Relaxed surfaces of Sc15C19 (P4/mnc)

Miller indices refer to the conventional cell with roughly a = 7.5 Å, c = 14.6 Å. A slab's termination, or an adsorbate's site, needn't be the most stable one. Unless it was free, the lattice is the bulk crystal's, which may come from another functional.

A (101) slab (76 C and 60 Sc atoms), relaxed in r2SCAN:
136
Lattice="7.541 0 0 0 16.4176 0 0 0 29.5327" pbc="T T F"
Sc 5.652 3.613 7.652
C 0.028 3.396 8.346
Sc 4.696 0.254 8.575
Sc 6.612 8.505 8.566
C 5.34 5.613 8.69
C 4.794 6.809 8.749
Sc 2.104 2.846 8.848
C 5.86 14.004 8.791
C 6.521 15.127 8.755
C 4.423 8.05 9.021
C 6.902 16.376 9
C 4.488 2.377 9.054
Sc 0.006 5.247 9.441
C 6.508 10.335 9.468
Sc 3.811 13.592 9.464
Sc 2.246 7.912 9.828
Sc 1.505 16.06 9.818
C 1.621 13.236 9.944
C 2.277 4.816 9.954
Sc 6.903 1.99 10.053
Sc 6.85 12.261 10.138
C 0.054 7.422 10.235
C 3.722 15.644 10.241
Sc 4.502 10.039 10.254
Sc 4.497 4.124 10.466
C 1.536 1.666 10.618
C 2.642 5.718 10.839
C 2.344 9.732 10.873
C 1.109 13.99 10.883
Sc 5.39 7.21 11.101
Sc 5.969 15.432 11.071
C 4.496 12.293 11.173
C 6.812 4.124 11.315
Sc 3.74 1.242 11.414
Sc 0.009 9.483 11.386
C 3.063 6.68 11.661
Sc 2.135 11.672 11.656
C 0.683 14.97 11.692
Sc 1.641 3.489 11.801
C 6.027 0.945 12.03
C 4.907 13.245 12.018
C 5.271 9.101 12.146
C 6.384 5.07 12.153
Sc 0.755 6.631 12.375
C 0.012 11.569 12.438
Sc 2.985 14.794 12.371
C 3.775 3.322 12.464
Sc 0.68 0.557 12.821
Sc 3.061 8.772 12.84
Sc 5.903 2.81 13.043
C 6.053 5.994 13.046
Sc 5.433 11.067 13.031
C 5.242 14.111 12.972
C 2.993 0.24 13.386
C 0.763 8.438 13.473
Sc 7.535 13.775 13.606
Sc 3.768 5.647 13.683
C 0.721 2.748 13.871
C 3.063 11.009 13.877
C 1.135 3.988 14.127
Sc 5.995 8.092 14.149
C 2.612 12.241 14.084
Sc 5.289 16.262 14.125
Sc 3.036 2.178 14.301
C 1.477 5.267 14.281
Sc 0.723 10.435 14.271
C 2.272 13.512 14.298
C 7.518 16.008 14.745
C 3.747 7.718 14.788
Sc 6.807 5.129 15.231
C 6.042 10.213 15.234
C 5.248 2.041 15.252
Sc 4.494 13.291 15.262
C 4.906 3.32 15.406
Sc 1.518 7.463 15.408
C 6.382 11.485 15.449
Sc 2.224 15.634 15.384
C 4.492 4.559 15.661
C 6.834 12.716 15.656
Sc 7.539 1.661 15.85
Sc 3.765 9.95 15.927
C 6.763 7.068 16.147
C 4.533 15.287 16.06
C 2.282 1.313 16.487
Sc 2.133 4.497 16.49
Sc 1.663 12.659 16.502
C 1.472 9.614 16.561
Sc 4.45 6.75 16.712
Sc 6.832 14.953 16.693
C 0.005 3.986 17.069
C 3.783 12.156 17.095
Sc 4.526 0.677 17.157
Sc 6.756 8.931 17.161
C 2.614 2.238 17.379
C 1.501 14.625 17.386
C 2.256 6.363 17.503
C 1.136 10.48 17.515
Sc 5.412 3.819 17.731
C 4.453 8.755 17.841
C 6.834 0.627 17.872
Sc 5.906 12.053 17.877
Sc 7.511 6.066 18.119
Sc 3.779 14.242 18.146
C 3.041 3.184 18.217
Sc 1.619 0.097 18.431
C 0.726 11.432 18.36
Sc 2.198 8.293 18.462
C 4.879 9.735 18.649
C 6.412 1.59 18.694
C 6.114 13.994 18.66
C 5.307 5.641 18.914
Sc 0.727 3.184 19.066
C 7.492 8.081 19.292
Sc 0.731 13.686 19.278
C 3.825 16.303 19.297
Sc 3.08 11.464 19.394
Sc 3.133 5.318 19.48
C 6.047 2.492 19.578
C 5.391 10.489 19.589
Sc 5.276 7.665 19.715
Sc 6.016 15.813 19.705
Sc 3.777 2.06 20.092
Sc 0.041 10.133 20.068
C 2.738 13.39 20.065
C 0.718 4.931 20.479
C 3.132 7.349 20.532
C 0.652 15.675 20.512
Sc 5.874 4.462 20.685
C 2.09 9.721 20.741
C 1.023 0.499 20.784
C 1.57 1.694 20.842
C 2.751 8.598 20.777
Sc 0.925 7.053 20.958
Sc 2.841 15.22 20.967
C 3.798 3.911 21.186
Sc 1.882 3.695 21.88

A (210) slab (152 C and 120 Sc atoms), relaxed in r2SCAN with the first 109 atoms held:
272
Lattice="14.5833 0 0 0 16.8623 0 0 0 28.7405" pbc="T T F"
Sc 0 15.552 11.765
C 2.436 15.562 11.819
C 12.147 15.562 11.819
C 0 13.168 12.132
Sc 2.133 13.197 12.273
Sc 12.45 13.197 12.273
C 3.646 15.339 12.323
C 10.937 15.339 12.323
C 2.436 10.792 12.445
C 12.147 10.792 12.445
Sc 0 10.737 12.455
C 3.646 11.296 12.668
C 10.937 11.296 12.668
C 4.856 1.647 12.802
C 9.727 1.647 12.802
Sc 7.292 1.688 12.764
Sc 7.292 4.992 12.829
C 0 8.431 12.831
Sc 2.43 8.431 12.831
C 4.942 8.431 12.831
Sc 7.292 8.431 12.831
C 9.641 8.431 12.831
Sc 12.154 8.431 12.831
C 4.856 11.833 12.792
C 9.727 11.833 12.792
Sc 7.292 11.87 12.833
C 4.856 5.03 12.87
C 9.727 5.03 12.87
C 4.856 15.215 12.86
Sc 7.292 15.174 12.897
C 9.727 15.215 12.86
C 3.646 5.567 12.994
C 10.937 5.567 12.994
Sc 0 6.125 13.206
C 2.436 6.07 13.217
C 12.147 6.07 13.217
C 3.646 1.524 13.339
C 10.937 1.524 13.339
Sc 2.133 3.666 13.389
Sc 12.45 3.666 13.389
C 0 3.695 13.53
C 2.436 1.3 13.842
C 12.147 1.3 13.842
Sc 0 1.311 13.897
Sc 2.133 15.734 14.224
Sc 12.45 15.734 14.224
C 0 15.875 14.195
Sc 5.158 10.05 14.412
Sc 9.425 10.05 14.412
C 7.292 3.375 14.489
C 7.292 6.742 14.546
Sc 5.158 6.85 14.45
Sc 9.425 6.85 14.45
C 7.292 10.146 14.52
Sc 0 13.49 14.517
C 2.35 13.49 14.517
Sc 4.862 13.49 14.517
C 7.292 13.49 14.517
Sc 9.721 13.49 14.517
C 12.234 13.49 14.517
C 7.292 16.834 14.515
Sc 5.158 0.067 14.622
Sc 9.425 0.067 14.622
Sc 5.158 3.267 14.584
Sc 9.425 3.267 14.584
C 0 11.105 14.839
Sc 2.133 11.246 14.81
Sc 12.45 11.246 14.81
Sc 0 8.807 15.137
C 2.436 8.817 15.192
C 12.147 8.817 15.192
C 0 6.423 15.505
Sc 2.133 6.452 15.646
Sc 12.45 6.452 15.646
C 3.646 8.594 15.696
C 10.937 8.594 15.696
Sc 0 3.993 15.828
C 2.436 4.047 15.817
C 12.147 4.047 15.817
C 3.646 4.551 16.041
C 10.937 4.551 16.041
Sc 7.292 11.806 16.137
C 0 1.686 16.203
Sc 2.43 1.686 16.203
C 4.942 1.686 16.203
Sc 7.292 1.686 16.203
C 9.641 1.686 16.203
Sc 12.154 1.686 16.203
C 4.856 5.088 16.164
Sc 7.292 5.125 16.205
C 9.727 5.088 16.164
C 4.856 8.47 16.232
C 9.727 8.47 16.232
C 4.856 11.764 16.174
C 9.727 11.764 16.174
C 4.856 15.147 16.243
Sc 7.292 15.11 16.201
C 9.727 15.147 16.243
Sc 7.292 8.429 16.27
C 3.646 15.684 16.366
C 10.937 15.684 16.366
Sc 0 16.242 16.579
C 2.436 16.188 16.589
C 12.147 16.188 16.589
C 3.646 11.641 16.711
C 10.937 11.641 16.711
Sc 2.133 13.783 16.761
Sc 12.45 13.783 16.761
C 0 13.812 16.902
Sc 2.065 12.089 7.325
Sc 12.518 12.089 7.325
C 0 12.147 7.557
C 2.505 10.005 7.787
C 12.078 10.005 7.787
Sc 0 9.949 7.88
Sc 4.934 10.028 7.941
Sc 9.649 10.028 7.941
Sc 5.251 13.567 7.869
Sc 9.332 13.567 7.869
Sc 5.225 16.837 7.887
Sc 9.359 16.837 7.887
C 7.292 0.18 7.993
C 7.292 10.011 7.99
C 7.292 13.451 8.022
Sc 2.138 7.75 8.07
Sc 12.445 7.75 8.07
C 0 7.701 8.198
C 2.374 5.41 8.413
C 12.209 5.41 8.413
Sc 0 5.401 8.571
C 0 3.048 8.838
Sc 2.159 3.124 8.91
Sc 12.424 3.124 8.91
C 3.619 5.284 8.875
C 10.964 5.284 8.875
C 2.392 0.714 9.07
C 12.192 0.714 9.07
Sc 0 0.705 9.209
C 3.624 1.167 9.278
C 10.96 1.167 9.278
C 4.932 15.189 9.343
C 9.652 15.189 9.343
Sc 7.292 11.734 9.444
C 4.846 11.808 9.431
C 9.737 11.808 9.431
C 4.862 1.622 9.458
C 9.722 1.622 9.458
C 4.913 8.468 9.521
Sc 7.292 8.548 9.548
C 9.67 8.468 9.521
C 3.621 12.336 9.517
C 10.962 12.336 9.517
Sc 7.292 15.191 9.482
C 0 15.283 9.528
Sc 2.306 15.252 9.476
Sc 12.277 15.252 9.476
Sc 7.292 1.627 9.603
C 4.724 5.15 9.584
C 9.859 5.15 9.584
Sc 7.292 5.046 9.699
C 2.408 12.842 9.661
C 12.175 12.842 9.661
Sc 0 12.882 9.721
C 3.679 8.306 9.963
C 10.904 8.306 9.963
Sc 2.15 10.382 9.986
Sc 12.434 10.382 9.986
C 0 10.373 10.15
C 2.468 8.027 10.449
C 12.115 8.027 10.449
Sc 0 8.04 10.541
Sc 2.194 5.608 10.825
Sc 12.389 5.608 10.825
C 0 5.744 10.813
C 2.367 3.368 11.143
Sc 4.794 3.39 11.072
C 7.292 3.419 11.067
Sc 9.79 3.39 11.072
C 12.217 3.368 11.143
C 7.292 6.683 11.071
Sc 5.167 13.586 11.056
Sc 9.416 13.586 11.056
Sc 5.144 16.783 11.056
Sc 9.439 16.783 11.056
C 7.292 0.049 11.193
Sc 0 3.386 11.16
Sc 5.133 6.811 11.223
Sc 9.45 6.811 11.223
C 7.292 10.11 11.176
C 7.292 13.519 11.218
Sc 5.15 10.029 11.26
Sc 9.433 10.029 11.26
Sc 2.14 1.148 11.445
Sc 12.444 1.148 11.445
C 0 1.01 11.476
Sc 0 11.411 17.208
C 2.429 11.418 17.215
C 12.154 11.418 17.215
Sc 2.144 8.979 17.575
Sc 12.44 8.979 17.575
C 0 9.129 17.566
Sc 5.072 3.287 17.85
Sc 9.512 3.287 17.85
Sc 5.107 0.127 17.865
Sc 9.477 0.127 17.865
Sc 0 6.753 17.872
C 2.354 6.769 17.875
C 12.229 6.769 17.875
C 7.292 10.102 17.867
Sc 5.128 13.396 17.947
Sc 9.455 13.396 17.947
C 7.292 13.495 17.852
C 7.292 0.051 17.99
C 7.292 3.404 18.004
Sc 4.773 6.712 17.962
C 7.292 6.705 17.976
Sc 9.81 6.712 17.962
Sc 5.15 10.207 17.98
Sc 9.434 10.207 17.98
Sc 2.193 4.464 18.314
Sc 12.391 4.464 18.314
Sc 0 2.024 18.385
C 0 4.3 18.373
C 2.568 1.955 18.548
C 12.015 1.955 18.548
C 0 16.558 18.868
Sc 2.091 16.564 18.935
Sc 12.492 16.564 18.935
Sc 0 14.065 19.093
C 3.745 1.777 19.203
C 10.838 1.777 19.203
C 2.396 14.178 19.244
C 12.188 14.178 19.244
Sc 7.292 5.082 19.341
Sc 7.292 1.696 19.416
C 4.632 4.997 19.436
C 9.951 4.997 19.436
Sc 7.292 8.505 19.431
C 3.617 14.678 19.428
C 10.967 14.678 19.428
Sc 7.292 15.116 19.382
C 0 11.81 19.493
Sc 2.305 11.8 19.501
Sc 12.279 11.8 19.501
C 4.853 15.148 19.495
C 9.73 15.148 19.495
C 4.992 1.678 19.578
C 9.592 1.678 19.578
C 4.85 8.527 19.578
C 9.733 8.527 19.578
Sc 7.292 11.838 19.604
C 3.622 9.018 19.749
C 10.961 9.018 19.749
Sc 0 9.459 19.807
C 4.919 11.85 19.753
C 9.665 11.85 19.753
C 2.396 9.484 19.955
C 12.188 9.484 19.955
Sc 2.195 7.071 20.093
Sc 12.388 7.071 20.093
C 3.541 4.918 20.204
C 11.042 4.918 20.204
C 0 7.159 20.192
Sc 0 4.972 20.523
C 2.296 4.886 20.634
C 12.287 4.886 20.634
C 7.292 13.71 21.048
C 7.292 9.968 21.052
Sc 5.235 10.161 21.147
Sc 9.348 10.161 21.147
Sc 5.23 13.588 21.091
Sc 9.354 13.588 21.091

A (100) slab (76 C and 60 Sc atoms), relaxed in r2SCAN:
136
Lattice="7.541 0 0 0 14.5833 0 0 0 30.7662" pbc="T T F"
C 6.558 0 7.563
Sc 6.65 2.085 7.577
Sc 6.65 12.498 7.577
C 4.502 2.422 8.225
C 4.502 12.162 8.225
Sc 4.521 0 8.378
C 4.86 3.672 8.544
C 4.86 10.912 8.544
Sc 2.294 2.128 8.983
C 5.342 4.794 9.036
C 5.342 9.79 9.036
Sc 2.294 12.456 8.983
C 2.38 0 9.083
Sc 5.486 7.292 9.184
Sc 0.071 0 9.638
C 0.079 2.411 9.551
C 0.079 12.172 9.551
C 7.5 7.292 9.839
Sc 7.496 4.883 9.854
Sc 7.496 9.7 9.854
Sc 5.426 2.177 10.422
Sc 5.426 12.406 10.422
C 5.301 0 10.51
C 2.193 4.906 10.534
C 2.193 9.678 10.534
Sc 2.106 7.292 10.605
C 2.586 3.698 10.869
C 2.586 10.885 10.869
C 4.478 7.292 11.108
C 3.082 2.486 11.172
C 3.082 12.097 11.172
Sc 3.093 0 11.273
Sc 4.469 5.151 11.335
Sc 4.469 9.432 11.335
Sc 0.768 2.128 11.817
Sc 0.768 12.455 11.817
C 0.795 0 11.965
C 6.806 4.874 12.053
Sc 6.825 7.292 12.075
C 6.806 9.71 12.053
C 6.403 3.635 12.353
C 6.403 10.948 12.353
C 6.077 2.401 12.728
C 1.492 7.292 12.739
C 6.077 12.182 12.728
Sc 6.017 0 12.755
Sc 1.624 5.144 12.827
Sc 1.624 9.439 12.827
C 3.772 0 13.49
Sc 3.775 2.434 13.474
C 3.773 4.951 13.51
Sc 3.756 7.292 13.546
C 3.773 9.632 13.51
Sc 3.775 12.149 13.474
Sc 1.537 0 14.159
C 1.483 2.447 14.169
C 1.483 12.137 14.169
Sc 5.901 5.157 14.256
C 6.04 7.292 14.27
Sc 5.901 9.426 14.256
C 1.141 3.641 14.651
C 1.141 10.942 14.651
C 6.778 0 14.984
C 0.718 4.847 15.028
C 0.718 9.736 15.028
Sc 6.807 2.134 15.093
Sc 0.696 7.292 15.097
Sc 6.807 12.449 15.093
Sc 4.467 0 15.669
C 4.489 2.444 15.738
Sc 3.036 5.157 15.674
Sc 3.036 9.426 15.674
C 4.489 12.139 15.738
C 3.008 7.292 15.782
C 4.911 3.65 16.115
C 4.911 10.933 16.115
C 2.269 0 16.496
Sc 2.13 2.135 16.511
Sc 2.13 12.449 16.511
C 5.253 4.845 16.598
Sc 5.308 7.292 16.607
C 5.253 9.738 16.598
Sc 7.527 0 17.22
C 0.002 2.341 17.256
Sc 0.005 4.858 17.292
C 0.001 7.292 17.276
Sc 0.005 9.726 17.292
C 0.002 12.243 17.256
Sc 5.395 2.147 17.939
Sc 5.395 12.436 17.939
C 5.263 0 18.028
C 2.307 4.89 18.038
Sc 2.246 7.292 18.011
C 2.307 9.693 18.038
C 2.632 3.657 18.413
C 2.632 10.927 18.413
Sc 3.055 0 18.691
C 3.035 2.418 18.714
C 3.035 12.165 18.714
C 4.566 7.292 18.801
Sc 4.539 5.163 18.949
Sc 4.539 9.42 18.949
Sc 0.699 2.141 19.431
Sc 0.699 12.442 19.431
Sc 6.863 7.292 19.493
C 6.852 4.805 19.594
C 6.852 9.778 19.594
C 0.708 0 19.658
C 6.357 3.594 19.897
C 6.357 10.99 19.897
Sc 5.876 0 20.162
C 5.964 2.386 20.232
C 5.964 12.197 20.232
Sc 1.655 5.115 20.344
C 1.53 7.292 20.256
Sc 1.655 9.469 20.344
C 3.729 0 20.927
Sc 3.726 2.409 20.912
Sc 3.726 12.175 20.912
Sc 3.842 7.292 21.128
C 3.85 4.881 21.215
C 3.85 9.703 21.215
Sc 1.716 0 21.582
C 1.572 2.498 21.73
C 6.151 7.292 21.683
C 1.572 12.085 21.73
Sc 6.064 5.164 21.783
Sc 6.064 9.419 21.783
C 1.09 3.62 22.222
C 1.09 10.963 22.222
Sc 0.751 7.292 22.389
C 0.731 4.87 22.541
C 0.731 9.713 22.541
Sc 2.879 5.207 23.19
C 2.787 7.292 23.203
Sc 2.879 9.377 23.19

A (001) slab (38 C and 30 Sc atoms), relaxed in r2SCAN with the first 24 atoms held:
68
Lattice="7.541 0 0 0 7.541 0 0 0 27.3501" pbc="T T F"
Sc 0 0 12.608
C 2.277 0.778 12.608
Sc 4.466 1.54 12.608
C 6.763 2.277 12.608
Sc 1.54 3.075 12.608
C 3.771 3.771 12.608
Sc 6.001 4.466 12.608
C 0.778 5.264 12.608
Sc 3.075 6.001 12.608
C 5.264 6.763 12.608
Sc 2.138 0.741 14.742
Sc 6.8 2.138 14.742
Sc 0.741 5.403 14.742
Sc 5.403 6.8 14.742
C 0 0 14.958
C 4.481 1.486 15.044
C 1.486 3.06 15.044
Sc 3.771 3.771 15.038
C 6.055 4.481 15.044
C 3.06 6.055 15.044
C 4.906 1.136 16.254
C 1.136 2.635 16.254
C 6.405 4.906 16.254
C 2.635 6.405 16.254
C 3.771 3.771 7.442
Sc 3.053 1.663 7.608
Sc 5.878 3.053 7.608
Sc 1.663 4.488 7.608
Sc 4.488 5.878 7.608
C 5.272 0.663 7.664
C 0.663 2.269 7.664
C 6.878 5.272 7.664
C 2.269 6.878 7.664
Sc 0 0 8.03
C 4.978 1.127 8.887
C 1.127 2.563 8.887
C 6.414 4.978 8.887
C 2.563 6.414 8.887
C 4.442 1.5 10.068
C 1.5 3.099 10.068
C 6.041 4.442 10.068
C 3.099 6.041 10.068
C 0 0 10.223
Sc 3.771 3.771 10.348
Sc 2.167 0.74 10.49
Sc 6.801 2.167 10.49
Sc 0.74 5.374 10.49
Sc 5.374 6.801 10.49
Sc 0 0 17.499
C 5.252 0.709 17.456
C 0.709 2.289 17.456
C 6.832 5.252 17.456
C 2.289 6.832 17.456
C 3.771 3.771 17.554
Sc 3.028 1.64 17.799
Sc 5.901 3.028 17.799
Sc 1.64 4.514 17.799
Sc 4.514 5.901 17.799
C 0 0 19.721
Sc 5.296 0.713 19.915
C 2.996 1.492 19.889
Sc 0.713 2.245 19.915
C 6.049 2.996 19.889
C 1.492 4.545 19.889
Sc 6.828 5.296 19.915
C 4.545 6.049 19.889
Sc 2.245 6.828 19.915
Sc 3.771 3.771 19.972

A (312) slab (190 C and 150 Sc atoms), relaxed in r2SCAN:
340
Lattice="18.0667 0 0 5.4762 20.2522 0 0 0 28.8633" pbc="T T F"
Sc 12.554 1.17 7.624
C 14.908 16.67 7.846
Sc 20.056 18.573 8.106
C 10.912 0.172 8.3
C 13.744 16.787 8.394
Sc 15.813 1.421 8.627
C 13.303 3.348 8.563
C 22.31 19.729 8.611
C 12.005 3.093 8.705
C 14.6 3.274 8.668
C 18.497 17.435 8.843
Sc 14.871 19.103 8.79
Sc 6.252 7.453 8.86
C 14.018 0.271 9.083
Sc 13.811 14.619 9.079
Sc 3.736 2.079 9.221
C 2.581 4.328 9.153
C 3.564 5.214 9.184
C 12.649 16.556 9.152
Sc 16.651 16.583 9.229
C 22.086 18.576 9.188
Sc 19.364 6.223 9.345
Sc 7.376 10.339 9.32
Sc 11.338 18.538 9.254
C 4.814 0.172 9.355
C 4.426 6.169 9.479
Sc 10.316 1.845 9.592
C 21.406 17.567 9.73
C 17.438 5.504 9.816
Sc 9.461 7.627 9.76
C 12.37 13.268 9.847
C 6.312 3.226 9.888
Sc 17.68 19.385 9.933
C 1.872 1.21 9.967
Sc 18.855 3.148 10.011
Sc 15.982 7.346 10.04
C 5.755 9.224 9.972
Sc 8.553 19.401 10.038
Sc 11.391 4.791 10.142
C 14.581 9.132 10.111
Sc 13.589 11.102 10.094
Sc 10.998 15.454 10.108
C 9.779 17.349 10.091
C 8.391 0.602 10.204
C 7.643 6.727 10.275
C 7.046 12.26 10.439
C 8.063 13.12 10.419
Sc 5.706 20.215 10.371
Sc 13.318 2.011 10.537
Sc 15.807 4.259 10.452
Sc 10.666 12.32 10.519
C 16.807 2.028 10.609
C 8.985 14.063 10.619
Sc 8.01 16.444 10.58
Sc 19.55 16.681 10.568
C 15.789 18.195 10.608
C 5.352 3.025 10.728
C 14.223 6.046 10.717
C 10.3 9.886 10.717
C 13.147 19.9 10.741
Sc 12.918 8.025 10.799
C 8.985 9.635 10.802
C 11.592 10.114 10.765
C 6.646 18.152 10.758
C 9.782 3.681 10.901
Sc 3.911 7.975 10.863
Sc 6.182 5.3 10.997
Sc 20.616 19.57 10.973
C 14.914 14.835 11.104
C 10.889 6.802 11.219
Sc 21.199 13.807 11.151
C 16.212 15.177 11.17
C 17.501 15.407 11.215
Sc 5.478 0.627 11.315
C 11.577 0.986 11.335
C 13.571 5.059 11.295
C 1.904 6.938 11.341
Sc 13.675 16.996 11.324
C 15.78 1.694 11.401
Sc 7.955 2.755 11.38
C 17.502 10.854 11.44
Sc 5.248 10.997 11.399
Sc 4.746 17.132 11.433
C 12.443 18.968 11.415
C 4.277 2.76 11.496
Sc 2.984 4.739 11.505
C 18.512 11.698 11.508
Sc 18.604 8.777 11.564
Sc 16.223 12.799 11.652
C 12.875 4.041 11.809
Sc 7.1 8.365 11.802
C 19.443 12.575 11.835
C 18.969 18.484 11.804
Sc 15.352 20.027 11.867
Sc 6.485 13.934 12.043
C 1.244 3.632 12.119
Sc 9.065 5.558 12.094
Sc 18.06 5.695 12.132
C 16.798 7.723 12.087
Sc 15.566 9.665 12.097
C 3.351 9.875 12.114
C 14.334 11.691 12.072
Sc 13.021 13.746 12.106
Sc 2.503 1.584 12.223
C 20.71 15.556 12.205
C 11.68 15.68 12.189
Sc 10.493 17.777 12.239
C 9.196 19.788 12.248
C 14.865 1.326 12.297
Sc 17.136 17.474 12.297
Sc 8.195 11.375 12.416
C 4.568 12.951 12.5
C 5.197 7.172 12.577
Sc 10.973 2.78 12.652
Sc 10.165 8.451 12.735
Sc 17.514 2.672 12.831
C 7.195 4.449 12.833
Sc 15.17 6.481 12.845
C 11.084 12.479 12.839
Sc 7.452 18.733 12.762
C 22.077 18.828 12.762
C 23.085 19.706 12.826
C 0.453 0.399 12.943
C 16.186 4.479 12.877
C 20.446 9.546 12.936
Sc 12.654 10.629 12.949
Sc 9.803 14.537 12.912
C 13.617 8.421 13.001
Sc 18.799 14.503 12.999
C 7.185 16.278 12.999
C 8.49 16.531 13.022
Sc 12.834 0.13 13.14
C 4.515 6.144 13.081
C 6.496 10.225 13.082
C 5.888 15.998 13.127
Sc 11.953 5.781 13.175
C 8.936 1.548 13.346
C 7.627 1.385 13.512
C 8.402 7.495 13.507
C 10.402 11.51 13.461
Sc 20.995 11.841 13.465
C 7.75 13.227 13.646
C 14.382 17.287 13.622
Sc 20.15 17.615 13.565
C 6.334 1.116 13.652
Sc 5.042 3.104 13.655
Sc 14.176 3.207 13.655
C 3.83 5.193 13.699
Sc 2.31 7.097 13.659
C 19.358 9.305 13.69
C 16.792 13.265 13.716
Sc 15.418 15.082 13.726
C 15.324 18.225 13.733
C 12.566 8.114 13.762
Sc 17.865 11.247 13.799
Sc 4.754 9.229 13.9
C 16.34 19.073 13.899
Sc 12.896 19.222 13.88
C 10.299 4.717 13.959
C 9.727 10.489 13.98
Sc 22.013 14.905 13.976
Sc 6.752 6.234 14.093
C 18.266 16.442 14.315
Sc 15.878 0.271 14.38
C 3.148 1.957 14.432
C 12.181 1.957 14.432
C 18.688 6.056 14.417
Sc 5.886 12.083 14.432
Sc 14.919 12.083 14.432
C 13.646 14.104 14.357
Sc 12.386 16.056 14.352
C 11.15 18.11 14.446
Sc 9.843 20.21 14.38
Sc 8.484 3.642 14.484
Sc 1.929 3.956 14.483
C 11.573 7.724 14.549
Sc 17.452 8.109 14.512
C 16.192 10.062 14.506
Sc 5.02 17.932 14.77
Sc 7.825 9.261 14.887
C 20.112 13.677 14.884
C 19.539 19.449 14.904
Sc 16.942 4.944 14.983
C 13.499 5.093 14.964
Sc 7.018 14.937 14.963
C 14.515 5.94 15.13
Sc 14.42 9.084 15.138
C 13.046 10.9 15.147
Sc 11.973 12.919 15.064
C 17.273 16.052 15.102
Sc 10.186 0.707 15.208
Sc 1.254 0.81 15.208
C 18.028 2.798 15.212
C 15.457 6.879 15.242
C 4.022 10.939 15.217
C 10.48 14.861 15.173
Sc 9.462 17.068 15.204
C 7.942 18.973 15.165
Sc 9.688 6.551 15.298
C 16.735 2.529 15.351
Sc 8.843 12.325 15.398
C 19.436 12.656 15.403
C 21.436 16.671 15.356
C 15.426 2.365 15.517
Sc 11.528 3.783 15.723
C 5.884 8.168 15.737
Sc 17.885 18.385 15.688
C 3.282 7.635 15.841
C 5.276 13.941 15.782
C 7.256 18.022 15.782
C 5.842 3.514 15.92
C 4.587 7.888 15.865
Sc 11.039 9.663 15.865
Sc 17.184 13.537 15.914
C 9.393 14.62 15.928
C 16.222 15.745 15.862
Sc 6.848 1.241 16.032
C 6.753 4.459 16.037
Sc 20.035 9.629 15.951
C 18.754 11.687 16.024
Sc 14.668 17.685 16.018
C 13.652 19.687 15.986
C 22.643 19.717 16.03
C 7.762 5.338 16.102
Sc 4.32 5.433 16.101
Sc 19.673 15.714 16.128
Sc 13.389 1.133 16.212
C 6.574 16.994 16.287
C 7.203 11.215 16.363
Sc 3.577 12.791 16.447
Sc 3.792 2.33 16.64
C 9.497 2.588 16.566
C 2.575 4.378 16.615
Sc 19.345 6.389 16.624
Sc 12.703 6.691 16.567
C 5.051 0.282 16.745
C 18.158 8.486 16.674
C 9.129 8.61 16.658
C 8.42 14.291 16.75
Sc 11.778 18.471 16.731
Sc 5.287 10.232 16.82
Sc 16.817 10.42 16.758
C 15.504 12.475 16.792
Sc 14.272 14.501 16.766
C 13.04 16.443 16.777
Sc 20.773 18.608 16.77
Sc 14.487 4.139 16.996
C 10.395 11.591 17.028
C 10.869 5.682 17.059
Sc 4.672 15.801 17.061
C 16.964 20.125 17.055
Sc 13.615 11.367 17.212
Sc 11.234 15.389 17.299
C 2.019 1.154 17.367
C 17.396 5.198 17.448
Sc 7.025 7.034 17.431
C 11.326 12.468 17.356
C 12.336 13.312 17.423
Sc 8.787 19.427 17.359
Sc 16.407 1.159 17.484
C 8.582 2.22 17.463
C 12.785 2.928 17.528
Sc 18.884 3.287 17.548
Sc 16.163 7.17 17.54
Sc 6.523 13.169 17.464
C 9.867 17.228 17.523
C 12.337 8.759 17.648
C 18.949 17.364 17.644
C 16.267 19.107 17.569
C 13.626 8.989 17.693
Sc 8.639 10.359 17.712
C 14.924 9.331 17.759
Sc 9.222 4.595 17.89
Sc 5.589 18.866 17.866
C 14.58 0.233 17.962
Sc 7.86 16.191 18
C 0.943 0.889 18.135
C 16.691 4.266 18.122
C 5.125 6.013 18.105
C 18.246 14.052 18.099
C 19.538 14.28 18.147
C 20.853 14.531 18.062
Sc 16.92 16.141 18.065
C 15.616 18.12 18.146
C 2.787 10.103 18.245
C 7.555 1.886 18.254
Sc 11.044 1.903 18.326
C 14.049 5.971 18.255
Sc 10.288 7.485 18.296
Sc 3.761 7.722 18.283
Sc 19.172 11.845 18.345
C 3.708 11.046 18.445
C 4.726 11.906 18.424
Sc 14.031 19.907 18.411
Sc 6.066 3.951 18.492
C 22.195 17.439 18.588
C 15.971 3.311 18.659
Sc 18.447 19.375 18.721
Sc 3.218 4.765 18.825
C 1.993 6.817 18.772
Sc 18.84 8.712 18.755
Sc 16.25 13.064 18.769
C 15.257 15.034 18.752
Sc 13.857 16.82 18.824
Sc 5.507 0.766 18.853
C 4.423 2.704 18.897
Sc 12.159 4.781 18.93
C 6.016 14.942 18.891
C 18.05 0.687 18.975
C 17.468 10.898 19.017
C 12.4 18.661 19.048
C 8.433 6.598 19.134
Sc 20.377 16.539 19.103
Sc 14.046 2.069 19.272
C 7.345 17.997 19.384
C 1.482 3.742 19.509
Sc 4.395 13.827 19.543
Sc 10.474 17.943 19.518
Sc 2.559 1.835 19.642
Sc 18.5 5.627 19.61
Sc 13.188 7.583 19.634
C 7.752 5.59 19.676
C 17.189 7.61 19.711
C 8.208 18.952 19.68
C 9.19 19.838 19.711
C 10.344 3.643 19.78
Sc 16.027 9.547 19.784
C 11.341 6.731 20.021
Sc 5.52 16.713 20.003
Sc 14.967 5.063 20.073
C 9.762 0.639 20.195
C 12.357 0.821 20.158
Sc 8.549 2.493 20.236
C 11.059 0.566 20.301
C 7.528 4.437 20.252
C 16.095 7.379 20.469
C 13.45 3.742 20.564
Sc 9.783 5.593 20.758
C 14.93 7.496 21.018
Sc 11.808 2.743 21.239
